Relaxed structures from a DFT study of Rh (Fm-3m); in tension along [111]

They can include metastable forms, forms that only their symmetry keeps from distorting, and reference structures, such as a clean host or a free molecule. Many lattices were held, and may come from another functional.

The crystal (Rh), relaxed in r2SCAN with its tensile strain held at 1% and its other strains free:
{"group": "R-3m", "cell": {"a": 2.682, "c": 6.648}, "sites": [["Rh", "3a", 0, 0, 0]]}

The crystal (Rh), relaxed in r2SCAN with its tensile strain held at 2.5% and its other strains free:
{"group": "R-3m", "cell": {"a": 2.674, "c": 6.747}, "sites": [["Rh", "3a", 0, 0, 0]]}

The crystal (Rh), relaxed in r2SCAN with its tensile strain held at 5% and its other strains free:
{"group": "R-3m", "cell": {"a": 2.663, "c": 6.911}, "sites": [["Rh", "3a", 0, 0, 0]]}

The crystal (Rh), relaxed in r2SCAN with its tensile strain held at 7.5% and its other strains free:
{"group": "R-3m", "cell": {"a": 2.653, "c": 7.076}, "sites": [["Rh", "3a", 0, 0, 0]]}

The crystal (Rh), relaxed in r2SCAN with its tensile strain held at 10% and its other strains free:
{"group": "R-3m", "cell": {"a": 2.644, "c": 7.24}, "sites": [["Rh", "3a", 0, 0, 0]]}

The crystal (Rh), relaxed in r2SCAN with its tensile strain held at 12.5% and its other strains free:
{"group": "R-3m", "cell": {"a": 2.635, "c": 7.405}, "sites": [["Rh", "3a", 0, 0, 0]]}

The crystal (Rh), relaxed in r2SCAN with its tensile strain held at 15% and its other strains free:
{"group": "R-3m", "cell": {"a": 2.626, "c": 7.569}, "sites": [["Rh", "3a", 0, 0, 0]]}

The crystal (Rh), relaxed in r2SCAN with its tensile strain held at 17.5% and its other strains free:
{"group": "R-3m", "cell": {"a": 2.619, "c": 7.734}, "sites": [["Rh", "3a", 0, 0, 0]]}

The crystal (Rh), relaxed in r2SCAN with its tensile strain held at 22.5% and its other strains free:
{"group": "R-3m", "cell": {"a": 2.606, "c": 8.063}, "sites": [["Rh", "3a", 0, 0, 0]]}

The crystal (Rh), relaxed in r2SCAN with its tensile strain held at 25% and its other strains free:
{"group": "R-3m", "cell": {"a": 2.6, "c": 8.228}, "sites": [["Rh", "3a", 0, 0, 0]]}

The crystal (Rh), relaxed in r2SCAN with its tensile strain held at 20% and its other strains free:
{"group": "R-3m", "cell": {"a": 2.612, "c": 7.899}, "sites": [["Rh", "3a", 0, 0, 0]]}

The crystal (Rh), relaxed in PBEsol with its tensile strain held at 1% and its other strains free:
{"group": "R-3m", "cell": {"a": 2.668, "c": 6.613}, "sites": [["Rh", "3a", 0, 0, 0]]}

The crystal (Rh), relaxed in PBEsol with its tensile strain held at 2.5% and its other strains free:
{"group": "R-3m", "cell": {"a": 2.66, "c": 6.711}, "sites": [["Rh", "3a", 0, 0, 0]]}

The crystal (Rh), relaxed in PBEsol with its tensile strain held at 5% and its other strains free:
{"group": "R-3m", "cell": {"a": 2.649, "c": 6.875}, "sites": [["Rh", "3a", 0, 0, 0]]}

The crystal (Rh), relaxed in PBEsol with its tensile strain held at 7.5% and its other strains free:
{"group": "R-3m", "cell": {"a": 2.64, "c": 7.039}, "sites": [["Rh", "3a", 0, 0, 0]]}

The crystal (Rh), relaxed in PBEsol with its tensile strain held at 10% and its other strains free:
{"group": "R-3m", "cell": {"a": 2.631, "c": 7.202}, "sites": [["Rh", "3a", 0, 0, 0]]}

The crystal (Rh), relaxed in PBEsol with its tensile strain held at 12.5% and its other strains free:
{"group": "R-3m", "cell": {"a": 2.622, "c": 7.366}, "sites": [["Rh", "3a", 0, 0, 0]]}

The crystal (Rh), relaxed in PBEsol with its tensile strain held at 15% and its other strains free:
{"group": "R-3m", "cell": {"a": 2.614, "c": 7.53}, "sites": [["Rh", "3a", 0, 0, 0]]}

The crystal (Rh), relaxed in PBEsol with its tensile strain held at 17.5% and its other strains free:
{"group": "R-3m", "cell": {"a": 2.606, "c": 7.693}, "sites": [["Rh", "3a", 0, 0, 0]]}

The crystal (Rh), relaxed in PBEsol with its tensile strain held at 22.5% and its other strains free:
{"group": "R-3m", "cell": {"a": 2.593, "c": 8.021}, "sites": [["Rh", "3a", 0, 0, 0]]}

The crystal (Rh), relaxed in PBEsol with its tensile strain held at 25% and its other strains free:
{"group": "R-3m", "cell": {"a": 2.587, "c": 8.185}, "sites": [["Rh", "3a", 0, 0, 0]]}

The crystal (Rh), relaxed in PBEsol with its tensile strain held at 27.5% and its other strains free:
{"group": "R-3m", "cell": {"a": 2.581, "c": 8.348}, "sites": [["Rh", "3a", 0, 0, 0]]}

The crystal (Rh), relaxed in PBEsol with its tensile strain held at 20% and its other strains free:
{"group": "R-3m", "cell": {"a": 2.6, "c": 7.857}, "sites": [["Rh", "3a", 0, 0, 0]]}

The crystal (Rh), relaxed in RPBE with its tensile strain held at 1% and its other strains free:
{"group": "R-3m", "cell": {"a": 2.719, "c": 6.741}, "sites": [["Rh", "3a", 0, 0, 0]]}

The crystal (Rh), relaxed in RPBE with its tensile strain held at 2.5% and its other strains free:
{"group": "R-3m", "cell": {"a": 2.712, "c": 6.841}, "sites": [["Rh", "3a", 0, 0, 0]]}

The crystal (Rh), relaxed in RPBE with its tensile strain held at 5% and its other strains free:
{"group": "R-3m", "cell": {"a": 2.701, "c": 7.008}, "sites": [["Rh", "3a", 0, 0, 0]]}

The crystal (Rh), relaxed in RPBE with its tensile strain held at 7.5% and its other strains free:
{"group": "R-3m", "cell": {"a": 2.692, "c": 7.175}, "sites": [["Rh", "3a", 0, 0, 0]]}

The crystal (Rh), relaxed in RPBE with its tensile strain held at 10% and its other strains free:
{"group": "R-3m", "cell": {"a": 2.683, "c": 7.342}, "sites": [["Rh", "3a", 0, 0, 0]]}

The crystal (Rh), relaxed in RPBE with its tensile strain held at 12.5% and its other strains free:
{"group": "R-3m", "cell": {"a": 2.674, "c": 7.509}, "sites": [["Rh", "3a", 0, 0, 0]]}

The crystal (Rh), relaxed in RPBE with its tensile strain held at 15% and its other strains free:
{"group": "R-3m", "cell": {"a": 2.666, "c": 7.675}, "sites": [["Rh", "3a", 0, 0, 0]]}

The crystal (Rh), relaxed in RPBE with its tensile strain held at 17.5% and its other strains free:
{"group": "R-3m", "cell": {"a": 2.659, "c": 7.842}, "sites": [["Rh", "3a", 0, 0, 0]]}

The crystal (Rh), relaxed in RPBE with its tensile strain held at 22.5% and its other strains free:
{"group": "R-3m", "cell": {"a": 2.647, "c": 8.176}, "sites": [["Rh", "3a", 0, 0, 0]]}

The crystal (Rh), relaxed in RPBE with its tensile strain held at 25% and its other strains free:
{"group": "R-3m", "cell": {"a": 2.641, "c": 8.343}, "sites": [["Rh", "3a", 0, 0, 0]]}

The crystal (Rh), relaxed in RPBE with its tensile strain held at 20% and its other strains free:
{"group": "R-3m", "cell": {"a": 2.653, "c": 8.009}, "sites": [["Rh", "3a", 0, 0, 0]]}
